Relaxed structures: Fm-3m SrS(100) on P21/m ZrSe3(001)

8 cells of SrS(100) on 7 of ZrSe3(001), with [03-1] along [120]; the film is strained by +2.8% and −4.5% in the plane and +0.5% along its normal. The learned potential PET-MAD placed the film on the substrate, for up to three pairs of terminations. DFT then relaxed up to 6 Å on each side of the interface, with the rest of the substrate held and the rest of the film rigid, and the same atoms of each slab alone.

The interface (48 S, 126 Se, 48 Sr and 42 Zr atoms), relaxed in r2SCAN+rVV10:
264
Lattice="-7.522 5.4177 0 -11.283 -10.8353 0 0 0 57.6" pbc="T T F"
Se -14.111 -8.68 7.005
Se -10.35 -8.68 7.005
Se -17.863 -5.603 6.98
Se -14.102 -5.603 6.98
Se -10.341 -5.603 6.98
Se -6.58 -5.603 6.98
Se -14.111 -3.263 7.005
Se -10.35 -3.263 7.005
Se -6.589 -3.263 7.005
Se -10.341 -0.185 6.98
Se -6.58 -0.185 6.98
Se -2.819 -0.185 6.98
Se -10.35 2.155 7.005
Se -6.589 2.155 7.005
Zr -12.226 -9.857 8.625
Zr -15.987 -4.44 8.625
Zr -12.226 -4.44 8.625
Zr -8.465 -4.44 8.625
Zr -4.704 -4.44 8.625
Zr -8.465 0.978 8.625
Zr -4.704 0.978 8.625
Se -15.984 -7.146 9.612
Se -12.223 -7.146 9.612
Se -8.462 -7.146 9.612
Se -12.223 -1.728 9.612
Se -8.462 -1.728 9.612
Se -4.701 -1.728 9.612
Se -8.462 3.69 9.612
Se -10.344 -9.858 10.608
Se -14.105 -4.44 10.608
Se -10.344 -4.44 10.608
Se -6.583 -4.44 10.608
Se -10.344 0.977 10.608
Se -6.583 0.977 10.608
Se -2.822 0.977 10.608
Zr -14.104 -7.147 11.594
Zr -10.343 -7.147 11.594
Zr -14.104 -1.729 11.594
Zr -10.343 -1.729 11.594
Zr -6.582 -1.729 11.594
Zr -2.821 -1.729 11.594
Zr -6.582 3.688 11.594
Se -12.223 -8.345 13.198
Se -15.984 -2.928 13.198
Se -12.223 -2.928 13.198
Se -8.462 -2.928 13.198
Se -4.701 -2.928 13.198
Se -8.462 2.49 13.198
Se -4.701 2.49 13.198
Se -15.984 -5.992 13.256
Se -12.223 -5.992 13.256
Se -8.462 -5.992 13.256
Se -12.223 -0.574 13.256
Se -8.462 -0.574 13.256
Se -4.701 -0.574 13.256
Se -0.94 -0.574 13.256
Se -10.343 -9.779 16.435
Se -14.104 -4.362 16.435
Se -10.343 -4.362 16.435
Se -6.582 -4.362 16.435
Se -10.343 1.056 16.435
Se -6.582 1.056 16.435
Se -2.821 1.056 16.435
Se -14.104 -7.425 16.492
Se -10.343 -7.425 16.492
Se -14.104 -2.008 16.492
Se -10.343 -2.008 16.492
Se -6.582 -2.008 16.492
Se -2.821 -2.008 16.492
Se -6.582 3.41 16.492
Zr -12.223 -8.624 18.097
Zr -15.984 -3.206 18.097
Zr -12.223 -3.206 18.097
Zr -8.462 -3.206 18.097
Zr -4.701 -3.206 18.097
Zr -8.462 2.211 18.097
Zr -4.701 2.211 18.097
Se -15.984 -5.911 19.069
Se -12.223 -5.911 19.069
Se -8.462 -5.911 19.069
Se -12.223 -0.493 19.069
Se -8.462 -0.493 19.069
Se -4.701 -0.493 19.069
Se -0.94 -0.493 19.069
Se -14.104 -8.626 20.085
Se -10.343 -8.626 20.085
Se -14.104 -3.208 20.085
Se -10.343 -3.208 20.085
Se -6.582 -3.208 20.085
Se -10.343 2.209 20.085
Se -6.582 2.209 20.085
Zr -17.865 -5.913 21.058
Zr -14.104 -5.913 21.058
Zr -10.343 -5.913 21.058
Zr -6.582 -5.913 21.058
Zr -10.343 -0.495 21.058
Zr -6.582 -0.495 21.058
Zr -2.821 -0.495 21.058
Se -15.984 -7.112 22.662
Se -12.223 -7.112 22.662
Se -8.462 -7.112 22.662
Se -15.984 -4.758 22.72
Se -12.223 -4.758 22.72
Se -8.462 -4.758 22.72
Se -12.223 -1.694 22.662
Se -8.462 -1.694 22.662
Se -4.701 -1.694 22.662
Se -12.223 0.66 22.72
Se -8.462 0.66 22.72
Se -4.701 0.66 22.72
Se -0.94 0.66 22.72
Se -8.462 3.724 22.662
Se -14.104 -8.545 25.899
Se -10.343 -8.545 25.899
Se -14.104 -3.128 25.899
Se -10.343 -3.128 25.899
Se -6.582 -3.128 25.899
Se -10.343 2.29 25.899
Se -6.582 2.29 25.899
Se -14.104 -6.192 25.956
Se -10.343 -6.191 25.956
Se -6.582 -6.191 25.956
Se -10.343 -0.774 25.956
Se -6.582 -0.774 25.956
Se -2.821 -0.774 25.956
Se -6.582 4.644 25.956
Zr -15.984 -7.39 27.561
Zr -12.223 -7.39 27.561
Zr -8.462 -7.39 27.561
Zr -12.223 -1.972 27.561
Zr -8.462 -1.972 27.561
Zr -4.701 -1.972 27.561
Zr -8.462 3.445 27.561
Se -12.225 -10.097 28.535
Se -15.989 -4.676 28.51
Se -12.225 -4.675 28.5
Se -8.46 -4.677 28.517
Se -12.223 0.739 28.541
Se -8.461 0.738 28.554
Se -4.697 0.737 28.552
Se -14.099 -7.399 29.544
Se -10.34 -7.394 29.546
Se -14.108 -1.97 29.55
Se -6.579 3.439 29.548
Se -10.35 -1.966 29.55
Se -6.584 -1.97 29.551
Se -2.82 -1.974 29.553
Zr -17.844 -4.677 30.511
Zr -14.099 -4.678 30.488
Zr -10.358 -4.678 30.491
Zr -6.606 -4.682 30.516
Zr -10.357 0.736 30.532
Zr -6.574 0.737 30.534
Zr -2.796 0.737 30.533
Se -15.96 -5.9 32.045
Se -12.224 -5.893 32.054
Se -8.483 -5.858 32.146
Se -12.243 -3.526 32.146
Se -8.494 -3.494 32.104
Se -4.727 -3.495 32.124
Se -0.906 -0.465 32.108
Se -12.21 -8.942 32.218
Se -15.981 -3.543 32.204
Se -12.235 -0.439 32.193
Se -8.458 -0.447 32.181
Se -4.683 -0.449 32.161
Se -8.465 1.912 32.163
Se -4.691 1.908 32.192
Sr -10.801 -8.958 35.544
S -12.442 -6.586 35.538
S -16.685 -5.913 35.525
Sr -9.828 -4.9 35.549
Sr -14.08 -4.213 35.545
S -7.246 -3.214 35.53
Sr -4.684 -1.52 35.531
S -2.112 0.18 35.538
S -6.334 0.854 35.544
S -10.55 1.528 35.533
Sr -3.758 2.545 35.546
Sr -7.987 3.221 35.523
S -8.193 -7.268 35.575
S -11.472 -2.535 35.558
Sr -8.899 -0.841 35.564
Sr -13.119 -0.165 35.56
S -10.794 -8.964 38.528
Sr -8.202 -7.272 38.539
Sr -12.436 -6.593 38.531
Sr -16.673 -5.917 38.525
S -9.847 -4.902 38.531
S -14.083 -4.226 38.528
Sr -7.258 -3.209 38.529
Sr -11.492 -2.533 38.536
S -4.68 -1.516 38.529
S -8.907 -0.839 38.541
S -13.135 -0.161 38.539
Sr -2.098 0.176 38.525
Sr -6.325 0.856 38.526
Sr -10.551 1.535 38.526
S -3.74 2.552 38.53
S -7.97 3.228 38.524
Sr -10.79 -8.964 41.548
S -8.204 -7.271 41.548
S -12.435 -6.594 41.548
S -16.666 -5.917 41.548
Sr -9.85 -4.901 41.548
Sr -14.081 -4.224 41.548
S -7.264 -3.208 41.548
S -11.495 -2.531 41.548
Sr -4.678 -1.515 41.548
Sr -8.909 -0.838 41.548
Sr -13.14 -0.161 41.548
S -2.092 0.178 41.548
S -6.324 0.855 41.548
S -10.555 1.532 41.548
Sr -3.738 2.548 41.548
Sr -7.969 3.225 41.548
S -10.79 -8.964 44.577
Sr -8.204 -7.271 44.577
Sr -12.435 -6.594 44.577
Sr -16.666 -5.917 44.577
S -9.85 -4.901 44.577
S -14.081 -4.224 44.577
Sr -7.264 -3.208 44.577
Sr -11.495 -2.531 44.577
S -4.678 -1.515 44.577
S -8.909 -0.838 44.577
S -13.14 -0.161 44.577
Sr -2.092 0.178 44.577
Sr -6.324 0.855 44.577
Sr -10.555 1.532 44.577
S -3.738 2.548 44.577
S -7.969 3.225 44.577
Sr -10.783 -8.959 47.606
S -8.203 -7.268 47.588
S -12.434 -6.591 47.588
S -16.665 -5.914 47.588
Sr -9.843 -4.896 47.606
Sr -14.074 -4.219 47.606
S -7.263 -3.205 47.588
S -11.494 -2.528 47.588
Sr -4.671 -1.51 47.606
Sr -8.902 -0.833 47.606
Sr -13.133 -0.155 47.606
S -2.091 0.181 47.588
S -6.323 0.858 47.588
S -10.554 1.535 47.588
Sr -3.731 2.553 47.606
Sr -7.962 3.231 47.606
S -10.786 -8.96 50.602
Sr -8.2 -7.268 50.556
Sr -12.431 -6.591 50.556
Sr -16.662 -5.914 50.556
S -9.845 -4.896 50.602
S -14.077 -4.219 50.602
Sr -7.26 -3.205 50.556
Sr -11.491 -2.528 50.556
S -4.674 -1.51 50.602
S -8.905 -0.833 50.602
S -13.136 -0.156 50.602
Sr -2.088 0.181 50.556
Sr -6.32 0.858 50.556
Sr -10.551 1.535 50.556
S -3.734 2.553 50.602
S -7.965 3.23 50.602

The strained slab of Fm-3m SrS(100) alone (48 S and 48 Sr atoms), relaxed in r2SCAN+rVV10:
96
Lattice="-7.522 5.4177 0 -11.283 -10.8353 0 0 0 28.8" pbc="T T F"
Sr -10.789 -8.962 6.905
S -8.202 -7.269 6.86
S -12.434 -6.591 6.86
S -16.664 -5.912 6.86
Sr -9.847 -4.898 6.905
Sr -14.079 -4.223 6.905
S -7.262 -3.205 6.86
S -11.493 -2.528 6.859
Sr -4.677 -1.513 6.905
Sr -8.908 -0.835 6.906
Sr -13.14 -0.16 6.906
S -2.091 0.182 6.859
S -6.322 0.859 6.86
S -10.553 1.536 6.86
Sr -3.736 2.551 6.905
Sr -7.968 3.228 6.907
S -10.792 -8.962 9.876
Sr -8.207 -7.27 9.858
Sr -12.437 -6.593 9.857
Sr -16.665 -5.913 9.858
S -9.852 -4.897 9.876
S -14.083 -4.221 9.877
Sr -7.265 -3.206 9.858
Sr -11.496 -2.529 9.857
S -4.681 -1.512 9.876
S -8.911 -0.834 9.877
S -13.143 -0.158 9.876
Sr -2.095 0.179 9.857
Sr -6.324 0.858 9.857
Sr -10.556 1.534 9.857
S -3.74 2.551 9.876
S -7.971 3.229 9.877
Sr -10.793 -8.965 12.889
S -8.207 -7.272 12.889
S -12.438 -6.594 12.889
S -16.669 -5.917 12.889
Sr -9.853 -4.901 12.889
Sr -14.084 -4.224 12.889
S -7.267 -3.208 12.889
S -11.498 -2.531 12.889
Sr -4.681 -1.515 12.889
Sr -8.912 -0.838 12.889
Sr -13.144 -0.161 12.889
S -2.096 0.178 12.889
S -6.327 0.855 12.889
S -10.558 1.532 12.889
Sr -3.741 2.548 12.889
Sr -7.972 3.225 12.889
S -10.793 -8.965 15.917
Sr -8.207 -7.272 15.917
Sr -12.438 -6.594 15.917
Sr -16.669 -5.917 15.917
S -9.853 -4.901 15.917
S -14.084 -4.224 15.917
Sr -7.267 -3.208 15.917
Sr -11.498 -2.531 15.917
S -4.681 -1.515 15.917
S -8.912 -0.838 15.917
S -13.144 -0.161 15.917
Sr -2.096 0.178 15.917
Sr -6.327 0.855 15.917
Sr -10.558 1.532 15.917
S -3.741 2.548 15.917
S -7.972 3.225 15.917
Sr -10.786 -8.959 18.946
S -8.206 -7.269 18.928
S -12.437 -6.591 18.928
S -16.669 -5.914 18.928
Sr -9.846 -4.896 18.946
Sr -14.077 -4.219 18.946
S -7.266 -3.205 18.928
S -11.497 -2.528 18.928
Sr -4.674 -1.51 18.946
Sr -8.905 -0.833 18.946
Sr -13.137 -0.156 18.946
S -2.095 0.181 18.928
S -6.326 0.858 18.928
S -10.557 1.535 18.928
Sr -3.734 2.553 18.946
Sr -7.965 3.23 18.946
S -10.789 -8.96 21.942
Sr -8.203 -7.269 21.896
Sr -12.434 -6.591 21.896
Sr -16.665 -5.914 21.896
S -9.849 -4.897 21.942
S -14.08 -4.219 21.942
Sr -7.263 -3.205 21.896
Sr -11.494 -2.528 21.896
S -4.677 -1.511 21.942
S -8.908 -0.833 21.942
S -13.139 -0.156 21.942
Sr -2.091 0.181 21.896
Sr -6.323 0.858 21.896
Sr -10.554 1.535 21.896
S -3.737 2.553 21.942
S -7.968 3.23 21.942
